Relaxed structures from a DFT study of Sc in place of Al paired with O in place of N at the 180° domain wall on (21-30) in wurtzite AlN

They can include metastable forms and reference structures, such as a clean host or a free molecule. Learned potentials proposed many of the starting structures, and made any amorphous part.

The defect with the wall at one place (Al107N107OSc, charge +1), relaxed in r2SCAN+rVV10:
216
Lattice="9.9454 0 0 0 8.2116 0 -0.0002 2.931 27.5021" pbc="T T T"
N 2.635 0.239 0.378
N 7.607 0.241 0.381
Al 4.55 0.252 0.392
Al 9.521 0.251 0.397
N 0.149 1.983 0.717
Al 2.064 1.969 0.725
N 5.12 1.983 0.717
Al 7.035 1.97 0.728
N 2.631 5.526 1.398
Al 4.551 5.529 1.413
N 7.604 5.527 1.401
Al 9.524 5.529 1.415
N 0.163 7.277 1.716
Al 2.049 7.271 1.71
N 5.135 7.277 1.713
Al 7.021 7.271 1.712
N 2.646 2.588 2.391
Al 4.536 2.587 2.392
N 7.619 2.589 2.392
Al 9.509 2.587 2.392
N 0.161 4.339 2.73
Al 2.052 4.344 2.727
N 5.133 4.34 2.729
Al 7.024 4.345 2.728
N 2.643 7.865 3.403
Al 4.539 7.867 3.411
N 7.615 7.865 3.404
Al 9.511 7.867 3.412
N 0.157 1.413 3.743
Al 2.054 1.41 3.747
N 5.13 1.413 3.744
Al 7.027 1.411 3.747
N 2.644 4.928 4.419
Al 4.54 4.928 4.425
N 7.617 4.929 4.42
Al 9.513 4.928 4.425
N 0.158 6.687 4.755
Al 2.056 6.688 4.755
N 5.13 6.688 4.755
Al 7.028 6.688 4.756
N 2.644 1.997 5.438
Al 4.542 1.996 5.439
N 7.617 1.997 5.438
Al 9.515 1.996 5.438
N 0.158 3.756 5.773
Al 2.054 3.757 5.769
N 5.131 3.756 5.774
Al 7.027 3.757 5.769
N 2.644 7.272 6.449
Al 4.541 7.275 6.447
N 7.616 7.272 6.449
Al 9.514 7.274 6.446
N 0.157 0.819 6.79
Al 2.053 0.818 6.783
N 5.13 0.82 6.791
Al 7.026 0.818 6.783
N 2.648 4.345 7.464
Al 4.539 4.34 7.467
N 7.621 4.345 7.464
Al 9.512 4.34 7.466
N 0.161 6.096 7.799
Al 2.051 6.098 7.801
N 5.133 6.096 7.801
Al 7.023 6.098 7.801
N 2.65 1.406 8.481
Al 4.536 1.413 8.484
N 7.623 1.407 8.481
Al 9.509 1.413 8.483
N 0.147 3.158 8.791
Al 2.067 3.155 8.78
N 5.119 3.159 8.794
Al 7.039 3.156 8.78
N 2.636 6.702 9.476
Al 4.551 6.716 9.467
N 7.607 6.704 9.473
Al 9.522 6.716 9.461
N 0.15 8.444 9.816
Al 2.065 8.432 9.804
N 5.122 8.445 9.817
Al 7.036 8.434 9.803
Al 0.25 3.765 10.56
N 2.164 3.754 10.567
Al 5.222 3.767 10.564
N 7.136 3.755 10.566
Al 2.738 5.484 10.897
N 4.652 5.498 10.904
Al 7.709 5.486 10.894
N 9.624 5.497 10.893
Al 0.248 9.043 11.586
N 2.168 9.04 11.591
Al 5.222 9.045 11.588
N 7.141 9.042 11.589
Al 2.753 2.574 11.883
N 4.64 2.583 11.904
Al 7.725 2.576 11.881
N 9.611 2.58 11.897
Al 0.27 6.102 12.545
N 2.159 6.104 12.578
Al 5.239 6.104 12.562
N 7.128 6.106 12.573
N 9.615 7.848 12.919
Al 2.753 7.858 12.903
N 4.644 7.856 12.922
Al 7.723 7.859 12.899
Al 0.266 3.167 13.577
N 2.162 3.168 13.594
Al 5.241 3.173 13.586
N 7.138 3.171 13.593
Al 2.756 4.925 13.917
N 4.65 4.931 13.932
Al 7.725 4.93 13.911
N 9.623 4.933 13.904
Al 0.271 8.436 14.592
N 2.163 8.44 14.618
Al 5.24 8.447 14.601
N 7.138 8.444 14.61
Al 2.756 1.992 14.932
N 4.652 1.994 14.946
Al 7.725 1.992 14.93
N 9.625 1.973 14.931
Al 0.28 5.511 15.57
N 2.174 5.512 15.627
Al 5.242 5.522 15.608
N 7.133 5.528 15.612
Al 7.724 7.277 15.95
Al 2.757 7.271 15.959
N 4.652 7.279 15.973
N 9.629 7.264 15.995
Al 0.279 2.574 16.596
N 2.175 2.582 16.643
Al 5.241 2.577 16.63
N 7.133 2.577 16.637
Al 7.708 4.335 16.929
N 9.59 4.306 16.855
Al 2.789 4.34 16.966
N 4.689 4.346 16.983
Al 5.249 7.878 17.644
Al 0.284 7.952 17.615
N 2.155 7.853 17.68
N 7.153 7.882 17.652
Al 2.762 9.631 18.002
N 4.653 9.624 18.001
Al 7.727 9.648 17.996
N 9.631 9.658 18.005
N 2.256 4.938 18.678
Al 5.269 4.927 18.675
Sc 0.198 4.954 18.677
N 7.234 4.95 18.68
Al 2.816 6.697 19.019
N 4.71 6.701 19.021
Al 7.625 6.749 19.031
O 9.549 6.915 19.063
Al 0.281 10.195 19.721
N 2.176 10.212 19.698
Al 5.242 10.201 19.698
N 7.136 10.2 19.695
Al 2.79 3.755 20.046
N 4.691 3.759 20.035
Al 7.709 3.735 20.076
N 9.591 3.681 20.137
N 2.157 7.271 20.693
Al 5.246 7.285 20.738
N 7.149 7.288 20.73
Al 0.286 7.332 20.798
Al 2.761 9.043 21.062
N 4.653 9.037 21.056
N 9.624 9.043 21.074
Al 7.725 9.054 21.074
N 2.174 4.339 21.728
Al 5.241 4.345 21.749
N 7.133 4.348 21.746
Al 0.279 4.322 21.78
N 9.627 6.098 22.045
Al 2.756 6.098 22.078
N 4.65 6.107 22.067
Al 7.722 6.1 22.087
N 2.164 9.62 22.746
Al 0.267 9.634 22.782
Al 5.237 9.626 22.765
N 7.137 9.629 22.754
Al 2.758 3.169 23.099
N 4.65 3.173 23.088
Al 7.725 3.175 23.108
N 9.622 3.172 23.118
Al 0.265 6.689 23.779
N 2.159 6.686 23.754
Al 5.238 6.691 23.775
N 7.138 6.688 23.763
Al 2.753 8.444 24.109
N 4.649 8.447 24.102
Al 7.724 8.447 24.113
N 9.621 8.444 24.104
Al 0.268 3.756 24.814
N 2.158 3.76 24.778
Al 5.236 3.757 24.797
N 7.126 3.762 24.785
Al 2.753 5.513 25.13
N 4.642 5.514 25.114
Al 7.723 5.514 25.135
N 9.614 5.513 25.114
Al 0.266 9.04 25.817
N 2.152 9.033 25.791
Al 5.238 9.041 25.813
N 7.125 9.035 25.795
Al 2.736 10.781 26.11
N 4.654 10.785 26.108
Al 7.706 10.783 26.114
N 9.627 10.783 26.117
Al 0.249 6.132 26.798
N 2.163 6.118 26.787
Al 5.221 6.131 26.797
N 7.136 6.119 26.792
Al 2.735 7.848 27.131
Al 7.707 7.849 27.134
N 4.649 7.861 27.128
N 9.621 7.86 27.131

The defect with the wall at one place (Al107N107OSc, charge +1), relaxed in r2SCAN+rVV10:
216
Lattice="9.9454 0 0 0 8.2116 0 -0.0002 2.931 27.5021" pbc="T T T"
N 2.65 0.237 0.372
Al 4.563 0.248 0.37
N 7.622 0.235 0.373
Al 9.536 0.247 0.365
N 0.162 1.978 0.699
Al 2.077 1.968 0.7
N 5.134 1.98 0.71
Al 7.047 1.966 0.703
N 2.644 5.524 1.394
Al 4.564 5.527 1.394
N 7.618 5.522 1.397
Al 9.537 5.524 1.392
N 0.175 7.273 1.703
Al 2.06 7.269 1.687
N 5.146 7.276 1.71
Al 7.032 7.267 1.689
N 2.658 2.587 2.379
Al 4.547 2.585 2.368
N 7.627 2.585 2.384
Al 9.515 2.584 2.351
N 0.17 4.33 2.724
Al 2.063 4.34 2.705
N 5.142 4.338 2.728
Al 7.032 4.34 2.709
N 2.647 7.864 3.399
Al 4.545 7.865 3.392
N 7.624 7.86 3.4
Al 9.52 7.861 3.382
N 0.162 1.414 3.71
Al 2.061 1.411 3.716
N 5.136 1.412 3.738
Al 7.03 1.406 3.722
N 2.647 4.925 4.416
Al 4.546 4.929 4.407
N 7.622 4.921 4.424
Al 9.515 4.917 4.398
N 0.16 6.666 4.737
Al 2.061 6.685 4.735
Al 7.03 6.685 4.738
N 5.134 6.687 4.752
N 2.652 2.009 5.418
Al 4.544 2.003 5.414
N 7.611 1.993 5.433
Al 9.506 1.992 5.376
N 0.156 3.746 5.8
Al 2.062 3.758 5.755
N 5.134 3.761 5.779
Al 7.029 3.752 5.764
N 2.653 7.27 6.442
Al 4.545 7.27 6.436
N 7.61 7.275 6.449
Al 9.506 7.267 6.402
N 0.195 0.788 6.661
Al 2.078 0.816 6.735
N 5.096 0.827 6.789
Al 6.997 0.821 6.773
Al 9.502 4.433 7.421
N 7.63 4.334 7.486
N 2.633 4.363 7.458
Al 4.537 4.36 7.451
N 0.155 6.139 7.811
Al 2.058 6.129 7.802
N 5.132 6.106 7.807
Al 7.024 6.112 7.808
N 2.551 1.431 8.486
Al 4.517 1.408 8.482
N 7.53 1.419 8.485
Sc 9.587 1.434 8.483
Al 2.16 3.229 8.837
N 5.076 3.182 8.827
Al 6.97 3.178 8.826
O 0.236 3.396 8.869
N 2.649 6.681 9.501
Al 4.543 6.682 9.505
N 7.609 6.693 9.505
Al 9.504 6.676 9.528
N 5.095 8.452 9.842
N 0.194 8.374 9.944
Al 2.077 8.428 9.883
Al 6.995 8.447 9.853
N 2.637 3.769 10.537
Al 4.54 3.767 10.544
N 7.628 3.752 10.5
Al 9.499 3.813 10.604
N 0.162 5.525 10.882
Al 2.061 5.535 10.881
N 5.133 5.519 10.863
Al 7.024 5.524 10.869
N 7.611 9.032 11.535
N 2.652 9.041 11.552
Al 4.544 9.037 11.555
Al 9.506 9.015 11.587
N 0.159 2.579 11.853
Al 2.063 2.581 11.894
N 5.135 2.588 11.874
Al 7.029 2.579 11.884
N 2.649 6.11 12.561
Al 4.548 6.107 12.571
N 7.622 6.101 12.553
Al 9.519 6.115 12.589
N 0.164 7.865 12.925
Al 2.061 7.868 12.915
N 5.136 7.865 12.894
Al 7.027 7.861 12.905
N 2.648 3.17 13.57
Al 4.548 3.172 13.582
N 7.626 3.167 13.561
Al 9.52 3.17 13.585
N 0.165 4.925 13.911
Al 2.062 4.928 13.92
N 5.136 4.929 13.909
Al 7.032 4.925 13.916
Al 4.549 8.45 14.604
Al 9.517 8.449 14.621
N 2.659 8.455 14.591
N 7.628 8.453 14.585
N 0.171 1.995 14.921
Al 2.062 1.995 14.942
N 5.143 1.995 14.921
Al 7.032 1.994 14.936
N 2.661 5.516 15.601
Al 4.547 5.522 15.62
N 7.634 5.514 15.598
Al 9.519 5.521 15.624
N 0.159 7.264 15.924
Al 2.079 7.264 15.921
N 5.132 7.266 15.915
Al 7.049 7.263 15.917
N 2.649 2.6 16.598
Al 4.564 2.612 16.603
N 7.622 2.599 16.594
Al 9.536 2.613 16.605
N 0.164 4.341 16.938
Al 2.078 4.331 16.941
N 5.137 4.342 16.935
Al 7.05 4.329 16.938
Al 0.264 7.875 17.706
N 2.178 7.865 17.69
Al 5.235 7.875 17.701
N 7.15 7.863 17.686
Al 2.75 9.594 18.037
N 4.665 9.607 18.025
Al 7.721 9.593 18.034
N 9.637 9.607 18.026
Al 0.261 4.941 18.724
N 2.181 4.939 18.709
Al 5.234 4.941 18.722
N 7.154 4.938 18.707
Al 2.765 6.684 19.021
N 4.65 6.69 19.022
Al 7.736 6.683 19.019
N 9.622 6.689 19.024
Al 0.276 10.211 19.701
N 2.166 10.213 19.701
Al 5.249 10.211 19.7
N 7.139 10.212 19.699
Al 2.761 3.757 20.036
N 4.652 3.752 20.038
Al 7.733 3.757 20.035
N 9.624 3.752 20.038
Al 0.274 7.279 20.721
N 2.17 7.278 20.712
Al 5.246 7.279 20.72
N 7.142 7.277 20.711
Al 2.758 9.035 21.056
N 4.655 9.037 21.052
Al 7.731 9.034 21.055
N 9.628 9.037 21.052
Al 0.272 4.34 21.733
N 2.168 4.341 21.728
Al 5.245 4.34 21.733
N 7.141 4.341 21.728
Al 2.757 6.101 22.064
N 4.655 6.1 22.064
Al 7.729 6.101 22.064
N 9.627 6.099 22.063
Al 0.27 9.62 22.747
N 2.168 9.621 22.747
Al 5.243 9.62 22.747
N 7.141 9.621 22.746
Al 2.759 3.169 23.078
N 4.654 3.168 23.082
Al 7.731 3.169 23.077
N 9.627 3.168 23.081
Al 0.272 6.687 23.754
N 2.169 6.685 23.757
Al 5.244 6.687 23.755
N 7.141 6.685 23.758
Al 2.759 8.442 24.091
N 4.655 8.444 24.099
Al 7.732 8.442 24.091
N 9.628 8.443 24.098
Al 0.274 3.753 24.774
N 2.164 3.758 24.772
Al 5.246 3.753 24.775
N 7.137 3.758 24.772
Al 2.762 5.511 25.109
N 4.652 5.509 25.109
Al 7.734 5.51 25.11
N 9.624 5.509 25.107
Al 0.276 9.037 25.791
N 2.163 9.032 25.789
Al 5.249 9.037 25.792
N 7.135 9.03 25.789
Al 2.747 10.78 26.088
N 4.667 10.783 26.102
Al 7.718 10.779 26.088
N 9.638 10.782 26.099
Al 0.263 6.128 26.769
N 2.178 6.116 26.781
Al 5.234 6.128 26.774
N 7.149 6.114 26.784
Al 2.749 7.846 27.111
Al 7.72 7.845 27.112
N 4.663 7.858 27.125
N 9.635 7.856 27.124

The defect with the wall at one place (Al107N107OSc, charge +1), relaxed in r2SCAN+rVV10:
216
Lattice="9.9454 0 0 0 8.2116 0 -0.0002 2.931 27.5021" pbc="T T T"
N 2.641 0.238 0.374
Al 4.555 0.249 0.379
N 7.614 0.238 0.374
Al 9.528 0.249 0.379
N 0.155 1.98 0.712
Al 2.069 1.968 0.714
N 5.127 1.98 0.713
Al 7.042 1.968 0.715
N 2.639 5.525 1.395
Al 4.558 5.527 1.401
N 7.611 5.525 1.395
Al 9.531 5.527 1.4
N 0.169 7.275 1.708
Al 2.055 7.269 1.698
N 5.142 7.275 1.708
Al 7.027 7.269 1.698
N 2.653 2.586 2.387
Al 4.543 2.584 2.379
N 7.626 2.586 2.388
Al 9.515 2.584 2.378
N 0.168 4.337 2.722
Al 2.058 4.342 2.713
N 5.14 4.337 2.724
Al 7.03 4.342 2.714
N 2.649 7.862 3.399
Al 4.545 7.864 3.399
N 7.622 7.862 3.399
Al 9.518 7.864 3.398
N 0.163 1.409 3.737
Al 2.061 1.408 3.733
N 5.136 1.41 3.739
Al 7.033 1.408 3.735
N 2.651 4.927 4.413
Al 4.546 4.926 4.411
N 7.623 4.927 4.414
Al 9.518 4.926 4.407
Al 2.062 6.685 4.743
Al 7.035 6.686 4.744
N 0.164 6.684 4.751
N 5.136 6.685 4.752
N 2.65 1.994 5.433
Al 4.549 1.994 5.426
N 7.623 1.995 5.434
Al 9.521 1.993 5.423
N 0.164 3.753 5.759
Al 2.06 3.754 5.753
N 5.137 3.754 5.767
Al 7.032 3.754 5.754
N 2.649 7.269 6.447
Al 4.547 7.272 6.436
N 7.622 7.27 6.448
Al 9.519 7.271 6.435
N 0.161 0.816 6.785
Al 2.057 0.814 6.769
N 5.137 0.818 6.787
Al 7.033 0.816 6.772
Al 9.516 4.336 7.44
N 2.657 4.345 7.453
Al 4.545 4.34 7.451
N 7.625 4.343 7.457
N 0.165 6.087 7.799
Al 2.056 6.093 7.791
N 5.139 6.095 7.801
Al 7.029 6.095 7.791
N 2.657 1.402 8.473
Al 4.542 1.41 8.471
N 7.628 1.407 8.482
Al 9.516 1.409 8.471
N 0.164 3.158 8.762
Al 2.083 3.152 8.76
N 5.116 3.158 8.789
Al 7.036 3.157 8.765
N 2.636 6.692 9.477
Al 4.55 6.712 9.459
N 7.616 6.699 9.475
Al 9.526 6.706 9.453
N 0.166 8.425 9.797
Al 2.08 8.428 9.789
N 5.12 8.442 9.813
Al 7.035 8.431 9.795
Al 0.259 3.767 10.512
N 2.172 3.752 10.561
Al 5.221 3.774 10.552
N 7.127 3.772 10.553
Al 2.74 5.482 10.9
N 4.651 5.504 10.913
Al 7.702 5.491 10.895
N 9.623 5.489 10.935
Al 0.258 9.037 11.549
N 2.177 9.042 11.584
Al 5.218 9.04 11.584
N 7.129 9.038 11.585
N 9.574 2.546 11.767
Al 7.705 2.569 11.838
Al 2.783 2.575 11.876
N 4.672 2.587 11.904
Al 0.28 6.197 12.528
N 2.145 6.098 12.598
Al 5.243 6.122 12.562
N 7.14 6.128 12.575
Al 2.755 7.873 12.917
N 4.641 7.861 12.925
Al 7.72 7.89 12.915
N 9.618 7.896 12.928
Sc 0.189 3.198 13.593
N 2.246 3.181 13.595
Al 5.264 3.171 13.597
N 7.229 3.193 13.597
Al 2.809 4.938 13.939
N 4.703 4.943 13.941
Al 7.619 4.99 13.951
O 9.543 5.158 13.982
Al 0.277 8.437 14.644
Al 5.238 8.442 14.621
N 7.13 8.441 14.617
N 2.17 8.452 14.618
Al 2.783 1.997 14.963
N 4.685 2.001 14.954
Al 7.703 1.977 14.994
N 9.587 1.925 15.054
N 2.153 5.513 15.613
Al 5.241 5.527 15.658
N 7.144 5.529 15.65
Al 0.281 5.573 15.716
Al 2.757 7.285 15.982
N 4.648 7.279 15.977
Al 7.72 7.295 15.995
N 9.619 7.285 15.995
N 2.171 2.58 16.648
Al 0.276 2.564 16.699
Al 5.238 2.586 16.668
N 7.13 2.589 16.666
Al 2.753 4.339 16.997
N 4.647 4.349 16.987
Al 7.719 4.341 17.007
N 9.624 4.34 16.966
Al 0.266 7.875 17.7
N 2.161 7.862 17.665
Al 5.236 7.867 17.683
N 7.134 7.87 17.674
Al 2.755 9.621 18.021
N 4.648 9.624 18.008
Al 7.721 9.627 18.031
N 9.62 9.624 18.038
Al 0.264 4.931 18.699
N 2.158 4.93 18.674
Al 5.236 4.933 18.696
N 7.136 4.932 18.683
Al 2.751 6.689 19.032
N 4.647 6.69 19.021
Al 7.721 6.692 19.036
N 9.619 6.687 19.023
Al 0.266 10.21 19.73
N 2.162 10.209 19.701
Al 5.234 10.21 19.714
N 7.131 10.212 19.708
Al 2.75 3.757 20.045
N 4.646 3.759 20.035
N 9.618 3.759 20.035
Al 7.72 3.758 20.051
Al 0.262 7.275 20.729
N 2.159 7.276 20.713
Al 5.235 7.277 20.726
N 7.132 7.277 20.716
Al 2.75 9.034 21.065
N 4.646 9.035 21.054
Al 7.72 9.036 21.068
N 9.618 9.033 21.062
Al 0.262 4.344 21.74
N 2.159 4.344 21.726
Al 5.234 4.344 21.739
N 7.131 4.345 21.73
Al 2.748 6.102 22.076
N 4.645 6.102 22.067
Al 7.72 6.102 22.078
N 9.617 6.101 22.069
N 2.159 9.622 22.748
Al 0.261 9.621 22.761
Al 5.233 9.622 22.757
N 7.131 9.622 22.75
Al 2.749 3.17 23.086
N 4.645 3.171 23.081
Al 7.721 3.17 23.088
N 9.618 3.17 23.082
Al 0.262 6.688 23.767
N 2.159 6.686 23.76
Al 5.234 6.688 23.766
N 7.132 6.687 23.762
Al 2.75 8.443 24.102
N 4.646 8.445 24.101
Al 7.722 8.444 24.104
N 9.618 8.444 24.103
Al 0.264 3.754 24.784
N 2.155 3.759 24.772
Al 5.237 3.754 24.784
N 7.128 3.759 24.774
Al 2.752 5.511 25.121
N 4.642 5.51 25.112
Al 7.725 5.512 25.122
N 9.615 5.509 25.113
Al 0.268 9.039 25.803
N 2.153 9.033 25.791
Al 5.24 9.039 25.802
N 7.126 9.033 25.792
Al 2.737 10.782 26.098
N 4.656 10.784 26.103
Al 7.709 10.782 26.099
N 9.629 10.784 26.103
Al 0.253 6.128 26.785
N 2.168 6.116 26.786
Al 5.226 6.128 26.785
N 7.14 6.116 26.787
Al 2.74 7.847 27.12
Al 7.712 7.847 27.121
N 4.654 7.858 27.124
N 9.626 7.858 27.125

The defect with the wall at one place (Al107N107OSc, charge +1), relaxed in r2SCAN+rVV10:
216
Lattice="9.9454 0 0 0 8.2116 0 -0.0002 2.931 27.5021" pbc="T T T"
N 2.641 0.238 0.374
Al 4.555 0.249 0.379
N 7.614 0.239 0.374
Al 9.528 0.249 0.379
N 0.154 1.98 0.712
Al 2.069 1.968 0.714
N 5.127 1.98 0.712
Al 7.041 1.968 0.714
N 2.638 5.524 1.396
Al 4.558 5.527 1.401
N 7.61 5.525 1.395
Al 9.53 5.527 1.4
N 0.168 7.275 1.708
Al 2.054 7.269 1.698
N 5.141 7.275 1.708
Al 7.027 7.269 1.697
N 2.652 2.587 2.386
Al 4.542 2.585 2.378
N 7.625 2.587 2.386
Al 9.515 2.585 2.377
N 0.167 4.337 2.722
Al 2.058 4.342 2.715
N 5.139 4.338 2.724
Al 7.03 4.343 2.713
N 2.648 7.862 3.4
Al 4.544 7.864 3.399
N 7.621 7.863 3.398
Al 9.517 7.864 3.398
N 0.163 1.409 3.735
Al 2.059 1.408 3.732
N 5.135 1.41 3.737
Al 7.032 1.408 3.732
N 2.649 4.927 4.416
Al 4.545 4.927 4.411
N 7.622 4.928 4.413
Al 9.518 4.927 4.407
Al 2.061 6.686 4.745
Al 7.033 6.687 4.743
N 0.163 6.685 4.753
N 5.135 6.686 4.753
N 2.649 1.994 5.43
Al 4.546 1.994 5.422
N 7.622 1.996 5.429
Al 9.519 1.993 5.42
N 0.164 3.751 5.759
Al 2.061 3.752 5.758
N 5.135 3.753 5.767
Al 7.031 3.754 5.754
Al 4.546 7.273 6.439
N 7.622 7.274 6.446
Al 9.52 7.271 6.438
N 2.647 7.271 6.451
N 0.161 0.819 6.781
Al 2.057 0.82 6.77
N 5.136 0.821 6.783
Al 7.032 0.821 6.769
Al 4.543 4.341 7.446
Al 9.517 4.338 7.433
N 2.648 4.336 7.461
N 7.62 4.34 7.454
N 0.16 6.09 7.803
Al 2.057 6.091 7.787
N 5.132 6.098 7.803
Al 7.028 6.096 7.78
N 2.652 1.408 8.473
Al 4.541 1.407 8.466
N 7.626 1.413 8.475
Al 9.519 1.402 8.467
N 0.169 3.164 8.791
Al 2.061 3.162 8.807
N 5.133 3.163 8.808
Al 7.018 3.166 8.79
N 2.649 6.671 9.502
Al 4.535 6.691 9.488
N 7.627 6.69 9.486
Al 9.51 6.687 9.482
N 0.165 8.419 9.792
Al 2.084 8.427 9.783
N 5.113 8.437 9.805
Al 7.034 8.436 9.782
Al 9.497 3.784 10.422
N 2.651 3.76 10.494
Al 4.571 3.787 10.472
N 7.588 3.785 10.468
Al 2.071 5.484 10.823
N 5.124 5.523 10.835
Al 7.034 5.514 10.801
N 0.138 5.502 10.856
Al 0.263 9.037 11.542
N 2.178 9.032 11.58
Al 5.222 9.04 11.574
N 7.127 9.03 11.576
N 9.588 2.528 11.796
Al 2.782 2.546 11.912
N 4.7 2.575 11.919
Al 7.683 2.551 11.869
N 2.147 6.102 12.627
Al 5.235 6.13 12.597
N 7.165 6.129 12.589
Al 0.255 6.204 12.571
Al 2.757 7.861 12.915
N 4.639 7.864 12.922
Al 7.725 7.885 12.908
N 9.616 7.905 12.929
Sc 0.2 3.199 13.588
N 2.251 3.179 13.599
Al 5.268 3.171 13.594
N 7.221 3.195 13.601
Al 2.81 4.939 13.935
N 4.698 4.939 13.942
Al 7.623 4.989 13.948
O 9.539 5.152 13.985
Al 0.279 8.443 14.645
Al 5.239 8.446 14.621
N 7.131 8.443 14.613
N 2.172 8.454 14.617
Al 2.786 1.995 14.97
N 4.686 2.003 14.957
Al 7.705 1.977 14.996
N 9.588 1.929 15.056
N 2.155 5.51 15.615
N 7.144 5.527 15.65
Al 5.242 5.526 15.66
Al 0.286 5.573 15.724
Al 2.757 7.284 15.98
N 4.65 7.278 15.975
Al 7.72 7.295 15.991
N 9.621 7.285 15.993
Al 0.277 2.565 16.7
N 2.172 2.58 16.651
Al 5.239 2.586 16.67
N 7.131 2.59 16.667
Al 2.755 4.339 16.999
N 4.649 4.348 16.989
Al 7.72 4.342 17.008
N 9.624 4.34 16.969
Al 0.267 7.875 17.7
N 2.162 7.861 17.665
Al 5.237 7.867 17.682
N 7.135 7.869 17.672
Al 2.756 9.62 18.023
N 4.649 9.624 18.009
Al 7.723 9.626 18.031
N 9.621 9.624 18.038
Al 0.265 4.93 18.701
N 2.159 4.93 18.676
Al 5.237 4.932 18.697
N 7.137 4.932 18.684
Al 2.752 6.689 19.032
N 4.648 6.69 19.021
Al 7.722 6.692 19.036
N 9.62 6.687 19.023
Al 0.267 10.21 19.731
N 2.163 10.209 19.702
Al 5.235 10.21 19.715
N 7.131 10.211 19.708
Al 2.751 3.757 20.046
N 4.647 3.759 20.035
N 9.619 3.758 20.036
Al 7.721 3.758 20.051
Al 0.263 7.276 20.73
N 2.16 7.276 20.713
Al 5.236 7.277 20.726
N 7.133 7.277 20.716
Al 2.75 9.034 21.065
N 4.646 9.035 21.055
Al 7.721 9.035 21.068
N 9.619 9.033 21.062
Al 0.262 4.344 21.741
N 2.159 4.344 21.727
Al 5.234 4.344 21.739
N 7.132 4.345 21.731
Al 2.749 6.102 22.076
N 4.646 6.102 22.067
Al 7.721 6.102 22.078
N 9.618 6.101 22.069
N 2.16 9.622 22.748
Al 0.261 9.62 22.762
Al 5.233 9.622 22.758
N 7.131 9.622 22.751
Al 2.749 3.17 23.087
N 4.645 3.17 23.082
Al 7.722 3.17 23.088
N 9.618 3.17 23.082
Al 0.262 6.688 23.767
N 2.159 6.686 23.76
Al 5.235 6.688 23.766
N 7.132 6.686 23.762
Al 2.75 8.443 24.102
N 4.646 8.445 24.101
Al 7.722 8.444 24.104
N 9.618 8.444 24.103
Al 0.264 3.754 24.785
N 2.155 3.759 24.773
Al 5.237 3.754 24.784
N 7.128 3.759 24.774
Al 2.752 5.511 25.121
N 4.642 5.51 25.112
Al 7.725 5.512 25.121
N 9.615 5.509 25.112
Al 0.267 9.039 25.803
N 2.153 9.033 25.791
Al 5.24 9.039 25.802
N 7.125 9.033 25.792
Al 2.736 10.782 26.098
N 4.656 10.784 26.103
Al 7.709 10.782 26.099
N 9.629 10.784 26.103
Al 0.253 6.128 26.785
N 2.167 6.116 26.786
Al 5.225 6.128 26.785
N 7.14 6.116 26.786
Al 2.739 7.847 27.121
Al 7.711 7.847 27.121
N 4.653 7.858 27.125
N 9.626 7.857 27.125
